Relaxed point defects in CeAuRhSi (Cmcm)

Each is one defect in a periodic cell, named by the atoms that it adds and removes. Nearby atoms may have rearranged, and its site needn't be the most stable one. Unless it was free, the lattice is the bulk crystal's, which may come from another functional.

One interstitial H atom (Au8Ce8HRh8Si8, net moment 0.1 μB), relaxed in r2SCAN with the lattice free:
33
Lattice="-8.139 -0.008 -0.0003 -16.2777 -0.0156 8.2859 22.3905 9.4172 -12.4282" pbc="T T T"
Ce 14.21 7.308 -9.365
Ce 10.139 7.333 -9.322
Si 8.104 5.931 -7.299
Si 12.175 5.94 -7.3
Au 8.088 8.51 -7.3
Au 12.189 8.518 -7.301
H 6.078 8.766 -7.302
Ce 2 7.326 -5.279
Rh 4.039 4.713 -5.226
Rh 8.108 4.712 -5.226
Ce 6.066 7.302 -5.233
Rh -2.066 4.688 -3.157
Rh 2.001 4.694 -3.157
Si -0.03 5.933 -3.158
Si 4.029 5.937 -3.156
Au -0.031 8.46 -3.156
Au 4.028 8.463 -3.154
Si -6.138 3.469 -1.093
Si -2.061 3.47 -1.093
Rh -4.1 4.705 -1.087
Rh -0.032 4.706 -1.088
Au -6.087 0.926 -1.04
Au -2.11 0.929 -1.037
Ce -8.168 2.105 0.986
Ce -4.1 2.148 0.985
Rh -10.206 4.685 0.986
Rh -6.136 4.692 0.986
Au -14.222 0.919 3.011
Au -10.251 0.923 3.01
Si -14.274 3.46 3.065
Si -10.199 3.462 3.066
Ce -16.308 1.99 5.129
Ce -12.236 2.054 5.13
